Relaxed structures from a DFT study of an adlayer of HCOO on Cu(111)

They can include metastable forms and reference structures, such as a clean host or a free molecule. Learned potentials proposed many of the starting structures, and made any amorphous part.

A slab (C4Cu64H4O8), relaxed in rev-vdW-DF2 with the first 32 atoms held:
80
Lattice="10.2041 0 0 -5.102 8.837 0 0 0 22.5" pbc="T T F"
Cu 1.276 0.736 6
Cu 3.826 0.736 6
Cu 6.378 0.736 6
Cu 8.929 0.736 6
Cu 0 2.946 6
Cu 2.551 2.946 6
Cu 5.102 2.946 6
Cu 7.653 2.946 6
Cu -1.276 5.155 6
Cu 1.275 5.155 6
Cu 3.826 5.155 6
Cu 6.378 5.155 6
Cu -2.551 7.364 6
Cu 0 7.364 6
Cu 2.551 7.364 6
Cu 5.102 7.364 6
Cu 0 0 8.083
Cu 2.551 0 8.083
Cu 5.102 0 8.083
Cu 7.653 0 8.083
Cu -1.276 2.209 8.083
Cu 1.275 2.209 8.083
Cu 3.826 2.209 8.083
Cu 6.378 2.209 8.083
Cu -2.551 4.418 8.083
Cu 0 4.418 8.083
Cu 2.551 4.418 8.083
Cu 5.102 4.418 8.083
Cu -3.827 6.628 8.083
Cu -1.276 6.628 8.083
Cu 1.276 6.628 8.083
Cu 3.826 6.628 8.083
Cu 5.067 1.486 10.138
Cu -1.282 3.69 10.129
Cu 1.262 3.707 10.131
Cu 3.813 3.713 10.148
Cu -3.842 8.12 10.145
Cu 3.795 8.125 10.14
Cu -0.014 1.452 10.166
Cu 2.529 1.453 10.193
Cu 7.656 1.5 10.176
Cu 6.38 3.71 10.166
Cu -2.567 5.894 10.152
Cu -0.011 5.911 10.217
Cu 2.532 5.885 10.172
Cu 5.079 5.883 10.185
Cu -1.273 8.121 10.177
Cu 1.236 8.103 10.152
Cu 6.361 0.77 12.139
Cu 0.02 2.924 12.108
Cu 2.55 2.954 12.134
Cu 5.101 2.978 12.147
Cu -2.576 7.378 12.135
Cu 2.515 7.385 12.144
Cu 5.065 7.395 12.134
Cu 7.639 2.963 12.233
Cu -1.289 5.136 12.187
Cu 1.263 0.733 12.308
Cu 8.88 0.735 12.282
Cu 3.841 0.785 12.277
Cu 1.256 5.129 12.269
Cu 3.8 5.177 12.3
Cu 6.336 5.215 12.277
Cu -0.025 7.376 12.306
O -1.78 3.978 13.979
O 1.352 4.858 14.241
O 1.043 0.722 14.297
O 8.975 0.716 14.276
O 4.088 0.786 14.259
O 3.602 5.166 14.289
O 6.621 5.308 14.293
O -0.252 7.484 14.296
C -2.597 4.653 14.704
C -0.097 0.723 14.842
C 2.469 4.982 14.82
C -0.636 8.564 14.834
H -2.395 4.647 15.793
H 2.454 4.921 15.928
H -0.639 8.582 15.943
H -0.108 0.73 15.951

A slab (C4Cu64H4O8), relaxed in rev-vdW-DF2 with the first 32 atoms held:
80
Lattice="10.2041 0 0 -5.102 8.837 0 0 0 22.5" pbc="T T F"
Cu 1.276 0.736 6
Cu 3.826 0.736 6
Cu 6.378 0.736 6
Cu 8.929 0.736 6
Cu 0 2.946 6
Cu 2.551 2.946 6
Cu 5.102 2.946 6
Cu 7.653 2.946 6
Cu -1.276 5.155 6
Cu 1.275 5.155 6
Cu 3.826 5.155 6
Cu 6.378 5.155 6
Cu -2.551 7.364 6
Cu 0 7.364 6
Cu 2.551 7.364 6
Cu 5.102 7.364 6
Cu 0 0 8.083
Cu 2.551 0 8.083
Cu 5.102 0 8.083
Cu 7.653 0 8.083
Cu -1.276 2.209 8.083
Cu 1.275 2.209 8.083
Cu 3.826 2.209 8.083
Cu 6.378 2.209 8.083
Cu -2.551 4.418 8.083
Cu 0 4.418 8.083
Cu 2.551 4.418 8.083
Cu 5.102 4.418 8.083
Cu -3.827 6.628 8.083
Cu -1.276 6.628 8.083
Cu 1.276 6.628 8.083
Cu 3.826 6.628 8.083
Cu 5.066 1.47 10.148
Cu 3.794 3.696 10.15
Cu 6.381 3.679 10.139
Cu -2.565 5.917 10.146
Cu 2.539 5.897 10.133
Cu 1.246 8.108 10.141
Cu -0.046 1.504 10.188
Cu 2.538 1.484 10.157
Cu 7.655 1.493 10.194
Cu -1.292 3.682 10.166
Cu 1.255 3.673 10.199
Cu 0.011 5.899 10.173
Cu 5.06 5.91 10.173
Cu -3.845 8.099 10.155
Cu -1.281 8.096 10.157
Cu 3.836 8.132 10.156
Cu 1.221 0.757 12.126
Cu 5.091 2.947 12.144
Cu -1.294 5.194 12.141
Cu 2.541 7.406 12.104
Cu 3.825 0.716 12.214
Cu 6.34 0.754 12.16
Cu 2.574 2.882 12.248
Cu 1.296 5.167 12.214
Cu 3.812 5.164 12.214
Cu 6.362 5.163 12.15
Cu -2.562 7.367 12.216
Cu 8.893 0.728 12.304
Cu -0.027 2.986 12.287
Cu 7.6 2.981 12.284
Cu 0.046 7.346 12.274
Cu 5.108 7.354 12.261
O 2.565 5.239 14.004
O -2.027 8.538 14
O 8.858 0.41 14.292
O 2.749 3 14.26
O 7.716 3.222 14.263
O -0.217 3.259 14.266
O -0.096 7.401 14.314
O 5.045 7.378 14.252
C 2.625 4.165 14.703
C -1.114 8.006 14.725
C -1.355 3.265 14.82
C 4.38 8.287 14.827
H 2.571 4.297 15.802
H -1.253 8.096 15.821
H -1.356 3.328 15.927
H 4.34 8.235 15.935

A slab (C5Cu64H5O10), relaxed in rev-vdW-DF2 with the first 32 atoms held:
84
Lattice="10.2041 0 0 -5.102 8.837 0 0 0 22.5" pbc="T T F"
Cu 1.276 0.736 6
Cu 3.826 0.736 6
Cu 6.378 0.736 6
Cu 8.929 0.736 6
Cu 0 2.946 6
Cu 2.551 2.946 6
Cu 5.102 2.946 6
Cu 7.653 2.946 6
Cu -1.276 5.155 6
Cu 1.275 5.155 6
Cu 3.826 5.155 6
Cu 6.378 5.155 6
Cu -2.551 7.364 6
Cu 0 7.364 6
Cu 2.551 7.364 6
Cu 5.102 7.364 6
Cu 0 0 8.083
Cu 2.551 0 8.083
Cu 5.102 0 8.083
Cu 7.653 0 8.083
Cu -1.276 2.209 8.083
Cu 1.275 2.209 8.083
Cu 3.826 2.209 8.083
Cu 6.378 2.209 8.083
Cu -2.551 4.418 8.083
Cu 0 4.418 8.083
Cu 2.551 4.418 8.083
Cu 5.102 4.418 8.083
Cu -3.827 6.628 8.083
Cu -1.276 6.628 8.083
Cu 1.276 6.628 8.083
Cu 3.826 6.628 8.083
Cu -0.025 1.499 10.142
Cu 2.534 1.505 10.12
Cu 5.088 1.504 10.117
Cu 7.633 1.481 10.119
Cu 0.017 5.872 10.13
Cu -1.302 8.089 10.119
Cu 1.293 8.086 10.123
Cu -1.285 3.679 10.154
Cu 1.271 3.697 10.24
Cu 3.813 3.707 10.221
Cu 6.348 3.697 10.204
Cu -2.589 5.904 10.178
Cu 2.562 5.888 10.227
Cu 5.086 5.91 10.232
Cu -3.841 8.088 10.155
Cu 3.82 8.099 10.21
Cu 3.813 0.711 12.087
Cu 6.321 0.698 12.106
Cu 1.255 0.771 12.097
Cu -1.266 5.163 12.134
Cu -0.015 7.364 12.105
Cu 8.881 0.77 12.173
Cu 7.642 2.934 12.187
Cu 2.55 2.913 12.277
Cu 5.101 2.881 12.267
Cu -0.005 2.967 12.282
Cu 6.424 5.146 12.275
Cu 1.255 5.182 12.295
Cu 3.859 5.162 12.311
Cu -2.513 7.387 12.252
Cu 2.529 7.404 12.272
Cu 5.124 7.438 12.298
O 8.036 1.75 13.918
O 4.944 2.307 14.203
O 2.674 2.365 14.203
O 1.103 5.499 14.242
O 2.224 7.475 14.229
O -2.503 7.84 14.215
O 5.439 8.06 14.216
O -0.216 2.821 14.289
O 6.373 5.058 14.254
O 4.106 5.167 14.292
C -1.25 2.236 14.675
C 3.803 2.209 14.746
C 5.246 5.096 14.828
C 1.635 6.505 14.79
C -3.619 8.074 14.759
H 3.797 1.953 15.826
H 8.796 2.116 15.764
H -3.597 8.327 15.839
H 5.266 5.065 15.937
H 1.566 6.55 15.896

A slab (C5Cu64H5O10), relaxed in rev-vdW-DF2 with the first 32 atoms held:
84
Lattice="10.2041 0 0 -5.102 8.837 0 0 0 22.5" pbc="T T F"
Cu 1.276 0.736 6
Cu 3.826 0.736 6
Cu 6.378 0.736 6
Cu 8.929 0.736 6
Cu 0 2.946 6
Cu 2.551 2.946 6
Cu 5.102 2.946 6
Cu 7.653 2.946 6
Cu -1.276 5.155 6
Cu 1.275 5.155 6
Cu 3.826 5.155 6
Cu 6.378 5.155 6
Cu -2.551 7.364 6
Cu 0 7.364 6
Cu 2.551 7.364 6
Cu 5.102 7.364 6
Cu 0 0 8.083
Cu 2.551 0 8.083
Cu 5.102 0 8.083
Cu 7.653 0 8.083
Cu -1.276 2.209 8.083
Cu 1.275 2.209 8.083
Cu 3.826 2.209 8.083
Cu 6.378 2.209 8.083
Cu -2.551 4.418 8.083
Cu 0 4.418 8.083
Cu 2.551 4.418 8.083
Cu 5.102 4.418 8.083
Cu -3.827 6.628 8.083
Cu -1.276 6.628 8.083
Cu 1.276 6.628 8.083
Cu 3.826 6.628 8.083
Cu -0.031 1.476 10.128
Cu -1.301 3.674 10.121
Cu -2.568 5.883 10.119
Cu 2.538 5.895 10.143
Cu -3.863 8.097 10.131
Cu -1.272 8.113 10.145
Cu 2.553 1.485 10.169
Cu 5.082 1.477 10.228
Cu 7.627 1.485 10.232
Cu 1.285 3.702 10.151
Cu 3.824 3.659 10.19
Cu 6.355 3.681 10.209
Cu 0.02 5.906 10.162
Cu 5.104 5.901 10.183
Cu 1.243 8.132 10.192
Cu 3.814 8.121 10.163
Cu 1.237 0.726 12.121
Cu 0.007 2.958 12.11
Cu -1.259 5.157 12.096
Cu -2.599 7.356 12.09
Cu 2.537 7.361 12.145
Cu 3.817 5.161 12.152
Cu 3.766 0.693 12.261
Cu 6.376 0.725 12.297
Cu 8.945 0.756 12.261
Cu 2.516 2.926 12.257
Cu 5.085 2.959 12.29
Cu 7.692 2.989 12.27
Cu 1.299 5.163 12.268
Cu 6.38 5.187 12.26
Cu -0.028 7.341 12.253
Cu 5.062 7.362 12.277
O 3.3 0.188 14.169
O 9.315 0.801 14.216
O 2.14 2.898 14.211
O 8.163 3.518 14.167
O 6.882 5.39 14.191
O -0.552 7.131 14.179
O 6.281 0.854 14.269
O 5.169 2.834 14.264
O 1.445 5.057 14.253
O 4.906 7.479 14.261
C -2.572 4.527 14.722
C -1.29 8.003 14.716
C 5.725 1.845 14.821
C 1.778 3.962 14.789
C 4.572 8.574 14.796
H -2.343 4.666 15.799
H -1.523 7.858 15.791
H 5.725 1.848 15.93
H 1.748 3.93 15.897
H 4.599 8.606 15.904

A slab (C5Cu64H5O10), relaxed in rev-vdW-DF2 with the first 32 atoms held:
84
Lattice="10.2041 0 0 -5.102 8.837 0 0 0 22.5" pbc="T T F"
Cu 1.276 0.736 6
Cu 3.826 0.736 6
Cu 6.378 0.736 6
Cu 8.929 0.736 6
Cu 0 2.946 6
Cu 2.551 2.946 6
Cu 5.102 2.946 6
Cu 7.653 2.946 6
Cu -1.276 5.155 6
Cu 1.275 5.155 6
Cu 3.826 5.155 6
Cu 6.378 5.155 6
Cu -2.551 7.364 6
Cu 0 7.364 6
Cu 2.551 7.364 6
Cu 5.102 7.364 6
Cu 0 0 8.083
Cu 2.551 0 8.083
Cu 5.102 0 8.083
Cu 7.653 0 8.083
Cu -1.276 2.209 8.083
Cu 1.275 2.209 8.083
Cu 3.826 2.209 8.083
Cu 6.378 2.209 8.083
Cu -2.551 4.418 8.083
Cu 0 4.418 8.083
Cu 2.551 4.418 8.083
Cu 5.102 4.418 8.083
Cu -3.827 6.628 8.083
Cu -1.276 6.628 8.083
Cu 1.276 6.628 8.083
Cu 3.826 6.628 8.083
Cu 0.018 1.457 10.123
Cu 7.626 1.46 10.119
Cu -1.289 3.712 10.117
Cu 1.256 3.689 10.119
Cu 3.802 3.707 10.142
Cu 6.362 3.713 10.119
Cu 3.844 8.081 10.13
Cu 2.545 1.47 10.211
Cu 5.087 1.459 10.156
Cu -2.564 5.915 10.22
Cu -0.029 5.905 10.204
Cu 2.542 5.887 10.154
Cu 5.097 5.905 10.24
Cu -3.816 8.096 10.227
Cu -1.291 8.118 10.233
Cu 1.238 8.112 10.178
Cu 8.914 0.734 12.105
Cu -0.056 2.905 12.106
Cu 7.641 2.918 12.087
Cu 5.083 2.978 12.097
Cu 2.561 7.371 12.134
Cu 2.505 2.977 12.174
Cu 1.266 5.142 12.186
Cu 1.254 0.774 12.273
Cu 3.849 0.809 12.3
Cu 6.415 0.757 12.25
Cu -1.276 5.088 12.266
Cu 6.376 5.121 12.275
Cu 3.822 5.175 12.282
Cu -2.518 7.369 12.31
Cu 0.047 7.353 12.275
Cu 5.082 7.39 12.294
O 1.661 3.953 13.919
O 0.95 0.842 14.23
O 6.425 1.198 14.213
O 4.162 1.403 14.226
O -1.436 4.501 14.2
O 6.499 4.565 14.2
O 4.928 7.705 14.242
O 3.613 5.026 14.289
O -0.006 7.253 14.254
O -2.273 7.364 14.292
C 2.58 4.439 14.675
C 7.627 4.406 14.743
C 5.309 1.419 14.764
C -1.133 7.29 14.828
C -4.742 8.71 14.791
H 5.335 1.658 15.847
H 7.621 4.148 15.822
H 2.422 4.317 15.764
H -1.114 7.255 15.937
H -4.81 8.754 15.896

A slab (C5Cu64H5O10), relaxed in rev-vdW-DF2 with the first 32 atoms held:
84
Lattice="10.2041 0 0 -5.102 8.837 0 0 0 22.5" pbc="T T F"
Cu 1.276 0.736 6
Cu 3.826 0.736 6
Cu 6.378 0.736 6
Cu 8.929 0.736 6
Cu 0 2.946 6
Cu 2.551 2.946 6
Cu 5.102 2.946 6
Cu 7.653 2.946 6
Cu -1.276 5.155 6
Cu 1.275 5.155 6
Cu 3.826 5.155 6
Cu 6.378 5.155 6
Cu -2.551 7.364 6
Cu 0 7.364 6
Cu 2.551 7.364 6
Cu 5.102 7.364 6
Cu 0 0 8.083
Cu 2.551 0 8.083
Cu 5.102 0 8.083
Cu 7.653 0 8.083
Cu -1.276 2.209 8.083
Cu 1.275 2.209 8.083
Cu 3.826 2.209 8.083
Cu 6.378 2.209 8.083
Cu -2.551 4.418 8.083
Cu 0 4.418 8.083
Cu 2.551 4.418 8.083
Cu 5.102 4.418 8.083
Cu -3.827 6.628 8.083
Cu -1.276 6.628 8.083
Cu 1.276 6.628 8.083
Cu 3.826 6.628 8.083
Cu 2.516 1.484 10.146
Cu 5.094 1.48 10.134
Cu -1.286 3.676 10.1
Cu 3.81 3.721 10.146
Cu -2.587 5.906 10.144
Cu 0.015 5.896 10.118
Cu -1.31 8.091 10.135
Cu -0.015 1.442 10.171
Cu 7.644 1.458 10.15
Cu 1.288 3.707 10.167
Cu 6.34 3.708 10.155
Cu 2.551 5.913 10.22
Cu 5.089 5.919 10.246
Cu -3.837 8.095 10.22
Cu 1.288 8.123 10.167
Cu 3.815 8.105 10.258
Cu 3.808 0.692 12.116
Cu -0.01 2.96 12.135
Cu 7.657 2.976 12.108
Cu -1.256 5.126 12.085
Cu -0.009 7.37 12.113
Cu 1.291 0.769 12.249
Cu 6.32 0.774 12.234
Cu 5.073 2.95 12.154
Cu 2.535 2.96 12.186
Cu 8.883 0.808 12.286
Cu 1.223 5.144 12.269
Cu 6.409 5.128 12.27
Cu 3.833 5.19 12.285
Cu -2.499 7.325 12.271
Cu 2.5 7.382 12.307
Cu 5.105 7.405 12.325
O 3.742 2.701 13.886
O 1.311 0.739 14.215
O 6.333 1.201 14.188
O 8.6 1.266 14.234
O 6.909 4.94 14.214
O 0.995 5.326 14.246
O -2.11 6.876 14.218
O 3.917 4.912 14.298
O 2.131 7.29 14.261
O 5.213 7.649 14.282
C 3.858 3.719 14.664
C 7.453 1.293 14.765
C -2.606 5.848 14.763
C 1.522 6.332 14.809
C -4.403 8.638 14.803
H 3.911 3.494 15.746
H -2.408 5.723 15.848
H 7.427 1.427 15.866
H 1.432 6.378 15.913
H -4.416 8.687 15.91

A slab (C6Cu64H6O12), relaxed in rev-vdW-DF2 with the first 32 atoms held:
88
Lattice="10.2041 0 0 -5.102 8.837 0 0 0 22.5" pbc="T T F"
Cu 1.276 0.736 6
Cu 3.826 0.736 6
Cu 6.378 0.736 6
Cu 8.929 0.736 6
Cu 0 2.946 6
Cu 2.551 2.946 6
Cu 5.102 2.946 6
Cu 7.653 2.946 6
Cu -1.276 5.155 6
Cu 1.275 5.155 6
Cu 3.826 5.155 6
Cu 6.378 5.155 6
Cu -2.551 7.364 6
Cu 0 7.364 6
Cu 2.551 7.364 6
Cu 5.102 7.364 6
Cu 0 0 8.083
Cu 2.551 0 8.083
Cu 5.102 0 8.083
Cu 7.653 0 8.083
Cu -1.276 2.209 8.083
Cu 1.275 2.209 8.083
Cu 3.826 2.209 8.083
Cu 6.378 2.209 8.083
Cu -2.551 4.418 8.083
Cu 0 4.418 8.083
Cu 2.551 4.418 8.083
Cu 5.102 4.418 8.083
Cu -3.827 6.628 8.083
Cu -1.276 6.628 8.083
Cu 1.276 6.628 8.083
Cu 3.826 6.628 8.083
Cu 1.271 3.658 10.137
Cu 6.373 3.658 10.137
Cu -2.561 5.919 10.108
Cu -0.008 5.923 10.111
Cu 2.541 5.919 10.108
Cu 5.094 5.923 10.111
Cu -0.013 1.48 10.215
Cu 2.537 1.472 10.226
Cu 5.089 1.48 10.215
Cu 7.639 1.472 10.227
Cu -1.278 3.659 10.152
Cu 3.824 3.659 10.152
Cu -3.847 8.118 10.225
Cu -1.293 8.123 10.205
Cu 1.255 8.118 10.225
Cu 3.809 8.123 10.205
Cu -1.283 5.166 12.083
Cu 1.27 5.171 12.075
Cu 3.819 5.166 12.083
Cu 6.372 5.171 12.075
Cu 2.568 2.994 12.241
Cu 7.67 2.994 12.241
Cu -2.576 7.33 12.248
Cu 2.526 7.33 12.248
Cu 1.272 0.736 12.285
Cu 3.823 0.747 12.276
Cu 6.375 0.736 12.285
Cu 8.925 0.747 12.276
Cu 0.02 3.005 12.254
Cu 5.122 3.005 12.254
Cu -0.025 7.317 12.269
Cu 5.077 7.317 12.269
O 1.122 0.74 14.243
O 6.224 0.74 14.243
O 3.956 0.783 14.236
O 9.058 0.783 14.236
O 0.228 3.605 14.167
O 2.495 3.552 14.154
O 5.33 3.605 14.167
O 7.597 3.552 14.154
O -2.508 6.793 14.166
O -0.241 6.757 14.188
O 2.594 6.793 14.166
O 4.861 6.757 14.189
C 1.369 3.702 14.704
C 6.471 3.702 14.704
C -1.384 6.657 14.722
C 3.718 6.657 14.722
C -0.013 0.762 14.793
C 5.089 0.762 14.793
H 1.381 3.951 15.785
H 6.483 3.951 15.785
H -1.398 6.42 15.806
H 3.704 6.419 15.806
H -0.016 0.763 15.902
H 5.086 0.763 15.902

A slab (C6Cu64H6O12), relaxed in rev-vdW-DF2 with the first 32 atoms held:
88
Lattice="10.2041 0 0 -5.102 8.837 0 0 0 22.5" pbc="T T F"
Cu 1.276 0.736 6
Cu 3.826 0.736 6
Cu 6.378 0.736 6
Cu 8.929 0.736 6
Cu 0 2.946 6
Cu 2.551 2.946 6
Cu 5.102 2.946 6
Cu 7.653 2.946 6
Cu -1.276 5.155 6
Cu 1.275 5.155 6
Cu 3.826 5.155 6
Cu 6.378 5.155 6
Cu -2.551 7.364 6
Cu 0 7.364 6
Cu 2.551 7.364 6
Cu 5.102 7.364 6
Cu 0 0 8.083
Cu 2.551 0 8.083
Cu 5.102 0 8.083
Cu 7.653 0 8.083
Cu -1.276 2.209 8.083
Cu 1.275 2.209 8.083
Cu 3.826 2.209 8.083
Cu 6.378 2.209 8.083
Cu -2.551 4.418 8.083
Cu 0 4.418 8.083
Cu 2.551 4.418 8.083
Cu 5.102 4.418 8.083
Cu -3.827 6.628 8.083
Cu -1.276 6.628 8.083
Cu 1.276 6.628 8.083
Cu 3.826 6.628 8.083
Cu -0.009 1.502 10.108
Cu 2.543 1.507 10.111
Cu 5.093 1.503 10.108
Cu 7.645 1.507 10.111
Cu -1.279 8.079 10.136
Cu 3.823 8.079 10.136
Cu -1.295 3.702 10.224
Cu 1.259 3.707 10.205
Cu 3.808 3.702 10.224
Cu 6.361 3.707 10.205
Cu -2.563 5.9 10.215
Cu -0.012 5.893 10.226
Cu 2.539 5.9 10.215
Cu 5.09 5.893 10.226
Cu -3.828 8.08 10.152
Cu 1.274 8.08 10.152
Cu 1.269 0.752 12.084
Cu 3.822 0.757 12.073
Cu 6.371 0.752 12.084
Cu 8.924 0.757 12.073
Cu -0.023 2.915 12.248
Cu 5.079 2.916 12.248
Cu 0.018 7.416 12.24
Cu 5.121 7.416 12.24
Cu 2.528 2.903 12.269
Cu 7.63 2.903 12.269
Cu -1.276 5.159 12.284
Cu 1.275 5.17 12.277
Cu 3.826 5.159 12.284
Cu 6.377 5.17 12.277
Cu -2.53 7.428 12.254
Cu 2.572 7.428 12.254
O -0.053 7.992 14.148
O 5.049 7.991 14.149
O 0.047 2.389 14.168
O 2.314 2.352 14.189
O 5.149 2.39 14.168
O 7.416 2.352 14.189
O -1.423 5.171 14.241
O 1.41 5.214 14.237
O 3.678 5.171 14.241
O 6.513 5.214 14.237
O -2.32 8.038 14.166
O 2.783 8.037 14.166
C 1.172 2.256 14.724
C 6.274 2.256 14.724
C -1.178 8.146 14.7
C 3.925 8.144 14.7
C -2.558 5.194 14.792
C 2.543 5.195 14.792
H 1.158 2.026 15.809
H 6.26 2.026 15.809
H -1.164 8.409 15.777
H 3.938 8.405 15.778
H -2.56 5.2 15.902
H 2.542 5.2 15.901

A slab (C6Cu64H6O12), relaxed in rev-vdW-DF2 with the first 32 atoms held:
88
Lattice="10.2041 0 0 -5.102 8.837 0 0 0 22.5" pbc="T T F"
Cu 1.276 0.736 6
Cu 3.826 0.736 6
Cu 6.378 0.736 6
Cu 8.929 0.736 6
Cu 0 2.946 6
Cu 2.551 2.946 6
Cu 5.102 2.946 6
Cu 7.653 2.946 6
Cu -1.276 5.155 6
Cu 1.275 5.155 6
Cu 3.826 5.155 6
Cu 6.378 5.155 6
Cu -2.551 7.364 6
Cu 0 7.364 6
Cu 2.551 7.364 6
Cu 5.102 7.364 6
Cu 0 0 8.083
Cu 2.551 0 8.083
Cu 5.102 0 8.083
Cu 7.653 0 8.083
Cu -1.276 2.209 8.083
Cu 1.275 2.209 8.083
Cu 3.826 2.209 8.083
Cu 6.378 2.209 8.083
Cu -2.551 4.418 8.083
Cu 0 4.418 8.083
Cu 2.551 4.418 8.083
Cu 5.102 4.418 8.083
Cu -3.827 6.628 8.083
Cu -1.276 6.628 8.083
Cu 1.276 6.628 8.083
Cu 3.826 6.628 8.083
Cu -0.01 1.499 10.108
Cu 2.543 1.504 10.111
Cu 5.092 1.5 10.108
Cu 7.645 1.504 10.111
Cu -1.28 8.076 10.137
Cu 3.822 8.076 10.137
Cu -1.296 3.699 10.225
Cu 1.258 3.704 10.205
Cu 3.806 3.699 10.225
Cu 6.36 3.704 10.205
Cu -2.564 5.897 10.216
Cu -0.014 5.89 10.227
Cu 2.538 5.897 10.215
Cu 5.088 5.89 10.227
Cu -3.829 8.077 10.152
Cu 1.273 8.077 10.152
Cu 1.268 0.746 12.083
Cu 6.37 0.746 12.083
Cu 3.821 0.752 12.075
Cu 8.923 0.751 12.075
Cu -0.025 2.91 12.248
Cu 5.077 2.911 12.248
Cu 0.017 7.411 12.241
Cu 5.119 7.411 12.241
Cu 2.526 2.897 12.269
Cu 7.629 2.897 12.268
Cu -1.279 5.153 12.286
Cu 1.272 5.164 12.277
Cu 3.823 5.153 12.285
Cu 6.374 5.164 12.277
Cu -2.532 7.422 12.254
Cu 2.57 7.422 12.254
O 2.311 2.333 14.187
O 7.413 2.335 14.187
O 0.044 2.366 14.165
O 5.146 2.369 14.165
O -1.429 5.157 14.243
O 1.405 5.196 14.236
O 3.673 5.154 14.243
O 6.507 5.199 14.236
O -2.324 8.02 14.168
O -0.057 7.969 14.154
O 2.778 8.02 14.168
O 5.045 7.967 14.154
C 1.168 2.228 14.72
C 6.271 2.232 14.721
C -1.183 8.119 14.705
C 3.919 8.117 14.705
C -2.564 5.18 14.793
C 2.537 5.175 14.793
H 1.155 1.983 15.802
H 6.257 1.989 15.803
H -1.17 8.368 15.785
H 3.931 8.364 15.786
H -2.568 5.183 15.902
H 2.534 5.174 15.902

A slab (C7Cu64H7O14), relaxed in rev-vdW-DF2 with the first 32 atoms held:
92
Lattice="10.2041 0 0 -5.102 8.837 0 0 0 22.5" pbc="T T F"
Cu 1.276 0.736 6
Cu 3.826 0.736 6
Cu 6.378 0.736 6
Cu 8.929 0.736 6
Cu 0 2.946 6
Cu 2.551 2.946 6
Cu 5.102 2.946 6
Cu 7.653 2.946 6
Cu -1.276 5.155 6
Cu 1.275 5.155 6
Cu 3.826 5.155 6
Cu 6.378 5.155 6
Cu -2.551 7.364 6
Cu 0 7.364 6
Cu 2.551 7.364 6
Cu 5.102 7.364 6
Cu 0 0 8.083
Cu 2.551 0 8.083
Cu 5.102 0 8.083
Cu 7.653 0 8.083
Cu -1.276 2.209 8.083
Cu 1.275 2.209 8.083
Cu 3.826 2.209 8.083
Cu 6.378 2.209 8.083
Cu -2.551 4.418 8.083
Cu 0 4.418 8.083
Cu 2.551 4.418 8.083
Cu 5.102 4.418 8.083
Cu -3.827 6.628 8.083
Cu -1.276 6.628 8.083
Cu 1.276 6.628 8.083
Cu 3.826 6.628 8.083
Cu -0.027 1.454 10.15
Cu 2.532 1.503 10.163
Cu 5.062 1.493 10.177
Cu 7.618 1.474 10.176
Cu -1.283 3.656 10.174
Cu 1.25 3.7 10.161
Cu 3.829 3.708 10.183
Cu 6.368 3.683 10.199
Cu -2.545 5.868 10.17
Cu -0.016 5.9 10.165
Cu 2.559 5.894 10.162
Cu 5.12 5.905 10.181
Cu -3.809 8.101 10.152
Cu -1.261 8.119 10.164
Cu 1.267 8.109 10.166
Cu 3.822 8.083 10.164
Cu 1.258 0.736 12.194
Cu 6.28 0.744 12.19
Cu 8.852 0.704 12.184
Cu 3.721 0.772 12.246
Cu 0.017 2.862 12.205
Cu 7.653 2.914 12.247
Cu 2.556 3.028 12.198
Cu 5.078 2.968 12.25
Cu -1.22 5.073 12.212
Cu 1.293 5.132 12.189
Cu 3.868 5.232 12.223
Cu 6.408 5.156 12.241
Cu -2.506 7.318 12.16
Cu -0.057 7.394 12.232
Cu 2.573 7.391 12.216
Cu 5.168 7.413 12.225
O 1.215 6.615 13.597
O 8.565 0.168 14.095
O 5.972 0.712 14.108
O 0.452 2.122 14.104
O 2.297 3.414 14.149
O -0.927 4.731 14.14
O -2.003 7.25 14.061
O 3.101 0.659 14.197
O 5.049 2.77 14.21
O 7.859 2.972 14.211
O 6.271 5.255 14.202
O 4.029 5.541 14.166
O 5.487 8.021 14.169
C 5.516 1.716 14.72
C 1.398 2.729 14.695
C -1.629 3.862 14.736
C 5.146 5.387 14.743
C -2.016 8.333 14.7
C 4.473 8.559 14.699
C 1.239 6.488 14.958
H 1.986 5.73 15.261
O 0.555 7.127 15.715
H 5.516 1.652 15.825
H 1.418 2.66 15.802
H -1.589 3.881 15.844
H -2.033 8.259 15.804
H 4.46 8.63 15.806
H 5.127 5.388 15.852
